Relaxed surfaces of NiCu2Al6 (I4/mmm)

Miller indices refer to the conventional cell with roughly a = 4.0 Å, c = 17.1 Å. A slab's termination, or an adsorbate's site, needn't be the most stable one. Unless it was free, the lattice is the bulk crystal's, which may come from another functional.

A (103) slab (24 Al, 8 Cu and 4 Ni atoms), relaxed in r2SCAN:
36
Lattice="4.0276 0 0 -2.0138 10.499 0 0 0 25.7307" pbc="T T F"
Al -0.003 2.269 7.322
Al 2.011 5.853 7.258
Al -0.003 9.4 7.35
Cu 2.011 3.508 7.91
Cu -0.003 7.018 7.909
Ni 4.025 0.003 8.003
Al 2.011 1.156 8.744
Al -0.002 4.682 8.695
Al 2.011 8.2 8.772
Al 2.012 3.519 10.38
Al -0.001 7.053 10.415
Al 2.013 10.465 10.388
Cu -0.001 4.69 11.214
Ni 2.013 8.18 11.232
Cu 2.013 1.181 11.25
Al 0.001 2.36 12.014
Al 0.001 9.304 12.009
Al 2.014 5.895 12.051
Al 2.013 1.186 13.717
Al -0.001 4.741 13.722
Al 2.013 8.151 13.679
Cu 0.001 2.365 14.48
Ni 2.014 5.865 14.498
Cu 0.001 9.356 14.517
Al 2.015 3.58 15.342
Al 0.001 6.992 15.316
Al 0.001 0.027 15.351
Al 0.003 2.391 16.986
Al 2.017 5.845 16.958
Al 0.002 9.363 17.035
Ni 2.017 3.543 17.728
Cu 0.003 0.039 17.82
Cu 0.003 7.027 17.821
Al 2.017 1.277 18.409
Al 0.003 4.645 18.38
Al 2.017 8.192 18.472

A (001) slab (24 Al, 8 Cu and 4 Ni atoms), relaxed in r2SCAN with the first 18 atoms held:
36
Lattice="5.6959 0 0 0 5.6959 0 0 0 29.8314" pbc="T T F"
Al 1.424 1.424 11.42
Al 4.272 1.424 11.42
Al 1.424 4.272 11.42
Al 4.272 4.272 11.42
Ni 0 0 12.797
Ni 2.848 2.848 12.797
Al 1.424 1.424 14.175
Al 4.272 1.424 14.175
Al 1.424 4.272 14.175
Al 4.272 4.272 14.175
Cu 2.848 0 15.657
Cu 0 2.848 15.657
Al 1.424 1.424 17.091
Al 4.272 1.424 17.091
Al 1.424 4.272 17.091
Al 4.272 4.272 17.091
Cu 0 0 18.524
Cu 2.848 2.848 18.524
Cu 0 0 7.156
Cu 2.848 2.848 7.156
Al 1.424 1.424 8.503
Al 4.272 1.424 8.503
Al 1.424 4.272 8.503
Al 4.272 4.272 8.503
Cu 2.848 0 9.945
Cu 0 2.848 9.945
Al 1.446 1.446 20
Al 4.294 1.402 20
Al 1.402 4.294 20
Al 4.25 4.25 20
Ni 2.848 0 21.487
Ni 0 2.848 21.487
Al 1.042 1.042 22.626
Al 3.89 1.806 22.626
Al 1.806 3.89 22.626
Al 4.654 4.654 22.626

A (105) slab (48 Al, 16 Cu and 8 Ni atoms), relaxed in r2SCAN:
72
Lattice="8.0552 0 0 -2.0138 13.2331 0 0 0 24.5937" pbc="T T F"
Al 6.104 0.844 8.049
Al 1.926 0.859 8.018
Cu 1.857 3.231 7.989
Cu 6.183 3.221 8.003
Al 2.021 5.688 8.031
Al 6.022 5.691 8.033
Al 0.075 11.512 8.116
Al 3.953 11.495 8.13
Al 4.022 4.09 8.846
Al -0.003 9.09 8.832
Al 4.022 9.065 8.846
Cu -0.004 6.713 8.853
Cu 4.021 6.659 8.86
Al -0.007 4.313 9.079
Ni -0.011 1.843 9.37
Al 6.03 12.619 9.434
Ni 2.016 10.302 9.511
Al 2.017 12.747 9.507
Ni 6.035 10.235 9.555
Al 2.017 7.703 9.921
Al 6.028 7.696 9.931
Al 2.044 2.812 10.393
Al 5.999 2.798 10.405
Cu 1.98 0.377 10.513
Cu 6.066 0.358 10.566
Al -0.011 11.091 10.792
Al 4.038 11.082 10.818
Al -0.003 6.165 11.288
Al 4.028 6.18 11.289
Cu -0.008 3.678 11.449
Cu 4.025 3.725 11.391
Al 4.021 1.274 11.663
Al -0.003 1.233 11.753
Al 2.021 9.529 11.97
Al 6.04 9.519 11.985
Ni 2.009 7.108 12.288
Ni 6.046 7.1 12.306
Al 2.016 4.689 12.609
Al 6.034 4.679 12.623
Al 0.003 12.975 12.84
Al 4.034 12.934 12.931
Cu 0.008 10.53 13.144
Cu 4.031 10.483 13.203
Al 0.003 8.043 13.305
Al 4.028 8.028 13.305
Al 0.011 3.117 13.801
Al 4.017 3.126 13.775
Cu 4.003 0.617 14.028
Cu 0.034 0.598 14.081
Al 2.057 11.41 14.188
Al 6.012 11.395 14.201
Al 2.027 6.512 14.663
Al 6.038 6.505 14.673
Ni 2.02 3.973 15.039
Al 6.039 1.461 15.087
Ni 6.04 3.906 15.082
Al 2.025 1.589 15.159
Ni 0.011 12.365 15.224
Al 0.007 9.895 15.515
Al 4.033 5.143 15.748
Cu 0.004 7.495 15.741
Cu 4.034 7.549 15.734
Al 4.033 10.118 15.747
Al 0.003 5.118 15.762
Al 3.965 0.131 16.544
Al -0.075 2.696 16.478
Al 4.102 2.713 16.464
Al 0.087 0.116 16.576
Al 2.033 8.517 16.56
Al 6.034 8.52 16.563
Cu 1.872 10.987 16.59
Cu 6.199 10.977 16.605

A (101) slab (18 Al, 6 Cu and 3 Ni atoms), relaxed in r2SCAN:
27
Lattice="4.0276 0 0 -2.0138 8.8196 0 0 0 25.2746" pbc="T T F"
Al 0.003 1.875 7.35
Cu 2.017 3.258 7.433
Al 0 4.672 7.736
Al 0.001 7.461 8.417
Ni 2.016 8.792 8.766
Al 2.015 1.276 9.045
Al 2.012 4.166 9.69
Cu -0.001 5.555 10.022
Al 2.013 6.991 10.371
Al -0.003 0.874 10.998
Cu 2.014 2.313 11.345
Al 0.001 3.697 11.653
Al 0 6.563 12.314
Ni 2.014 7.9 12.637
Al 2.014 0.418 12.961
Al 2.013 3.283 13.622
Cu 0 4.668 13.93
Al 2.016 6.107 14.277
Al 2.015 8.809 14.904
Cu 2.014 1.425 15.253
Al 0.002 2.815 15.585
Al -0.002 5.704 16.23
Ni 2.012 7.008 16.509
Al -0.001 8.339 16.857
Al 2.013 2.308 17.538
Cu -0.003 3.722 17.841
Al 2.011 5.105 17.925

A (116) slab (36 Al, 12 Cu and 6 Ni atoms), relaxed in r2SCAN:
54
Lattice="5.6959 0 0 0 12.1131 0 0 0 24.3098" pbc="T T F"
Cu 0 4.039 7.109
Al 1.418 6.071 7.124
Al 4.278 6.071 7.124
Cu 0 8.084 7.132
Ni 0 0.003 7.213
Al 1.372 1.96 7.174
Al 4.324 1.96 7.174
Al 1.375 10.153 7.248
Al 4.321 10.153 7.248
Cu 2.848 2.037 9.124
Al 1.421 4.061 9.109
Al 4.275 4.061 9.109
Cu 2.848 6.071 9.126
Ni 2.848 10.1 9.109
Al 1.422 12.095 9.137
Al 4.274 12.095 9.137
Al 1.421 8.108 9.169
Al 4.275 8.108 9.169
Al 1.41 2.041 11.136
Al 4.286 2.041 11.136
Cu 0 4.066 11.144
Al 1.424 10.075 11.103
Al 4.272 10.075 11.103
Cu 0 0.013 11.182
Al 1.416 6.113 11.182
Al 4.28 6.113 11.182
Ni 0 8.094 11.157
Cu 2.848 2.057 13.127
Al 1.432 8.069 13.127
Al 4.264 8.069 13.127
Al 1.438 0.028 13.174
Al 4.258 0.028 13.174
Al 1.424 4.108 13.206
Al 4.272 4.108 13.206
Ni 2.848 6.088 13.153
Cu 2.848 10.116 13.166
Al 1.427 6.075 15.141
Al 4.269 6.075 15.141
Cu 0 0.032 15.186
Al 1.426 2.088 15.172
Al 4.27 2.088 15.172
Ni 0 4.083 15.201
Cu 0 8.112 15.184
Al 1.427 10.121 15.2
Al 4.268 10.121 15.2
Al 1.476 0.109 17.135
Al 4.22 0.109 17.135
Ni 2.848 2.067 17.096
Al 1.473 4.029 17.062
Al 4.223 4.029 17.062
Cu 2.848 6.098 17.178
Al 1.43 8.112 17.186
Al 4.266 8.112 17.186
Cu 2.848 10.144 17.201

A (102) slab (36 Al, 12 Cu and 6 Ni atoms), relaxed in r2SCAN with the first 24 atoms held:
54
Lattice="4.0276 0 0 0 18.9686 0 0 0 25.6642" pbc="T T F"
Al 2.014 3.106 10.716
Al 2.014 12.59 10.716
Cu 2.014 17.282 10.692
Al 0 9.095 11.301
Ni 0 13.838 11.301
Al 0 18.58 11.301
Al 2.014 5.6 11.886
Cu 2.014 10.394 11.91
Al 2.014 15.085 11.886
Al 0 2.251 12.54
Cu 0 6.942 12.516
Al 0 11.735 12.54
Ni 2.014 3.498 13.125
Al 2.014 8.24 13.125
Al 2.014 17.725 13.125
Cu 0 0.054 13.734
Al 0 4.745 13.71
Al 0 14.23 13.71
Cu 2.014 15.571 14.339
Al 2.014 1.396 14.363
Al 2.014 10.88 14.363
Al 0 7.385 14.948
Ni 0 12.127 14.948
Al 0 16.869 14.948
Al 2.014 14.472 7.309
Ni 0 15.659 7.738
Al 0 10.915 7.849
Cu 2.014 12.189 8.249
Al 2.014 16.964 8.267
Al 2.014 7.367 8.521
Cu 0 8.696 8.87
Al 0 13.51 8.873
Al 0 4.015 9.135
Al 2.014 9.992 9.43
Al 2.014 0.489 9.503
Ni 2.014 5.229 9.553
Al 0 6.494 10.047
Cu 0 1.753 10.097
Al 0 15.962 10.078
Cu 2.014 8.693 15.535
Al 2.014 13.373 15.526
Al 2.014 3.882 15.571
Al 0 9.994 16.029
Cu 0 5.209 16.149
Al 0 0.471 16.185
Al 2.014 6.477 16.521
Ni 2.014 1.741 16.712
Al 2.014 15.97 16.824
Al 0 2.938 17.134
Al 0 12.526 17.274
Cu 0 17.256 17.408
Al 2.014 18.592 17.782
Cu 2.014 13.769 17.976
Al 0 15.056 18.452

A (100) slab (36 Al, 12 Cu and 6 Ni atoms), relaxed in r2SCAN:
54
Lattice="4.0276 0 0 0 17.1733 0 0 0 24.209" pbc="T T F"
Al 2.014 4.273 7.09
Cu 0 5.69 7.079
Cu 0 11.483 7.079
Al 2.014 12.9 7.09
Ni 0 0 7.175
Al 2.014 1.353 7.153
Al 2.014 7.092 7.214
Al 2.014 10.081 7.214
Al 2.014 15.82 7.153
Ni 2.014 8.587 9.044
Al 0 1.371 9.128
Cu 2.014 2.857 9.096
Al 0 4.286 9.078
Al 0 7.206 9.087
Al 0 9.967 9.087
Al 0 12.887 9.078
Cu 2.014 14.317 9.096
Al 0 15.803 9.128
Ni 0 0 11.145
Al 2.014 1.367 11.114
Al 2.014 4.308 11.099
Cu 0 5.723 11.102
Al 2.014 7.204 11.067
Al 2.014 9.97 11.067
Cu 0 11.451 11.102
Al 2.014 12.865 11.099
Al 2.014 15.806 11.114
Al 0 1.383 13.142
Cu 2.014 2.864 13.107
Al 0 4.278 13.11
Al 0 7.219 13.095
Ni 2.014 8.587 13.064
Al 0 9.954 13.095
Al 0 12.895 13.11
Cu 2.014 14.309 13.107
Al 0 15.79 13.142
Al 2.014 1.381 15.122
Al 2.014 4.301 15.131
Cu 0 5.73 15.113
Al 2.014 7.216 15.081
Al 2.014 9.957 15.081
Cu 0 11.443 15.113
Al 2.014 12.873 15.131
Al 2.014 15.793 15.122
Ni 0 0 15.165
Al 0 1.494 16.995
Ni 2.014 8.587 17.034
Al 0 15.679 16.995
Cu 2.014 2.896 17.13
Al 0 4.314 17.119
Al 0 7.234 17.056
Al 0 9.94 17.056
Al 0 12.86 17.119
Cu 2.014 14.277 17.13

A (211) slab (36 Al, 12 Cu and 6 Ni atoms), relaxed in r2SCAN with the first 21 atoms held:
54
Lattice="9.006 0 0 2.7018 8.6338 0 0 0 24.7387" pbc="T T F"
Al 9.006 4.74 10.503
Cu 4.503 3.314 10.653
Al 9.006 1.84 10.807
Al 2.702 7.733 11.095
Cu 7.205 6.26 11.249
Al 2.702 4.834 11.399
Al 2.702 1.934 11.703
Ni 7.205 0.564 11.847
Al 5.404 7.827 11.99
Al 5.404 4.928 12.295
Cu 9.907 3.501 12.444
Al 5.404 2.028 12.599
Al 8.105 7.921 12.886
Cu 3.602 6.448 13.041
Al 8.105 5.021 13.19
Al 8.105 2.122 13.494
Ni 3.602 0.752 13.638
Al 10.807 8.015 13.782
Al 1.801 5.115 14.086
Cu 6.304 3.689 14.236
Al 1.801 2.215 14.39
Cu 2.831 2.892 7.167
Al 10.009 4.283 7.83
Cu 5.615 5.935 7.811
Al 1.042 1.544 8.119
Al 7.777 0.169 8.239
Al 8.158 6.169 8.158
Ni 5.425 0.005 8.426
Al 3.721 7.418 8.43
Al 3.676 4.633 8.642
Cu 8.143 2.991 8.797
Al 3.665 1.623 9.034
Cu 10.744 6.15 9.303
Al 6.256 7.612 9.419
Al 6.355 4.523 9.632
Al 6.267 1.736 9.92
Ni 1.801 0.399 10.088
Al 9.019 7.633 10.358
Al 4.476 8.109 14.524
Cu 9.034 6.6 14.823
Al 4.499 5.269 15.12
Al 4.482 2.401 15.189
Al 7.245 8.105 15.435
Ni 9.079 0.946 15.638
Al 7.297 5.223 15.929
Cu 2.695 3.794 16.131
Al 7.031 2.346 16.165
Al 9.77 8.356 16.434
Cu 5.522 6.954 16.612
Al 2.589 0.987 16.723
Al 9.483 3.057 16.74
Al 10.17 5.625 16.754
Al 3.21 7.496 16.888
Ni 5.108 1.071 16.999

A (211) slab (72 Al, 24 Cu and 12 Ni atoms), relaxed in r2SCAN:
108
Lattice="9.0466 0 0 3.6673 17.19 0 0 0 25.1756" pbc="T T F"
Cu 4.55 5.127 7.628
Cu 10.957 13.51 7.637
Al 10.713 8.847 7.72
Al 2.912 11.21 8.032
Al 8.277 7.986 8.052
Ni 8.264 3.273 8.339
Al 5.542 7.178 8.293
Al 6.269 9.707 8.347
Ni 5.327 11.915 8.286
Al 9.082 14.922 8.411
Al 11.647 15.758 8.383
Al 2.724 6.508 8.508
Al 9.141 0.943 8.676
Cu 8.93 10.268 8.654
Al 6.367 14.07 8.777
Cu 2.567 1.705 8.851
Al 9.02 5.541 8.934
Al 7.085 16.556 9.048
Al 6.452 4.687 9.126
Cu 3.734 8.789 9.071
Al 3.819 13.513 9.132
Cu 6.191 0.006 9.235
Al 3.605 3.9 9.422
Al 9.839 12.45 9.463
Ni 4.668 15.756 9.706
Al 7.22 11.719 9.804
Al 0.923 3.174 9.891
Ni 7.284 6.916 9.917
Al 7.179 2.205 10.133
Al 4.584 10.854 10.232
Al 10.839 9.967 10.348
Al 4.513 1.461 10.377
Cu 1.87 5.335 10.5
Cu 8.168 13.879 10.515
Al 8.115 9.073 10.714
Al 1.739 0.555 10.896
Al 5.483 8.278 10.93
Cu 2.727 12.205 11.01
Al 11.807 16.897 10.985
Cu 5.409 3.607 11.117
Al 2.771 7.5 11.175
Al 9.077 16.027 11.242
Al 6.319 15.174 11.539
Al 9.046 6.582 11.574
Ni 9.029 1.871 11.704
Ni 6.371 10.452 11.694
Al 3.723 14.384 11.727
Al 6.38 5.764 11.827
Al 9.991 13.494 12.115
Al 3.619 4.902 12.163
Cu 3.632 0.196 12.327
Cu 10.005 8.779 12.302
Al 0.863 4.038 12.446
Al 7.214 12.616 12.45
Al 7.293 3.248 12.725
Al 4.597 11.826 12.729
Cu 10.875 15.668 12.849
Cu 4.502 7.085 12.873
Al 10.888 10.962 13.013
Al 4.516 2.37 13.061
Al 8.127 10.1 13.349
Al 1.737 1.48 13.449
Ni 8.136 5.412 13.482
Ni 5.478 13.992 13.472
Al 8.188 0.69 13.637
Al 5.461 9.282 13.602
Al 9.097 17.027 13.934
Al 2.69 8.364 14.001
Cu 9.098 12.257 14.058
Cu 2.733 3.659 14.165
Al 9.024 7.586 14.245
Al 6.368 16.157 14.19
Al 3.721 15.309 14.279
Al 6.392 6.791 14.462
Cu 6.339 1.985 14.661
Cu 3.591 10.529 14.676
Al 3.668 5.897 14.828
Al 9.994 14.403 14.798
Al 9.923 5.01 14.943
Al 7.328 13.658 15.042
Ni 7.224 8.948 15.258
Al 4.538 12.69 15.285
Al 7.287 4.145 15.371
Ni 0.793 0.108 15.47
Al 4.668 3.414 15.712
Al 10.902 11.963 15.754
Cu 8.316 15.858 15.941
Al 1.641 2.351 16.044
Al 8.055 11.177 16.049
Cu 1.727 7.075 16.104
Al 11.089 16.498 16.127
Al 5.487 10.322 16.241
Cu 11.94 14.159 16.325
Al 8.14 1.793 16.399
Cu 5.577 5.595 16.522
Al 5.366 14.921 16.499
Al 2.736 9.355 16.668
Al 2.86 0.106 16.793
Al 5.425 0.942 16.764
Al 8.238 6.156 16.828
Ni 6.243 12.591 16.837
Ni 9.18 3.949 16.89
Al 8.965 8.686 16.882
Al 2.548 4.654 17.144
Al 6.23 7.878 17.123
Cu 3.55 2.353 17.539
Al 3.794 7.017 17.456
Cu 9.957 10.737 17.548
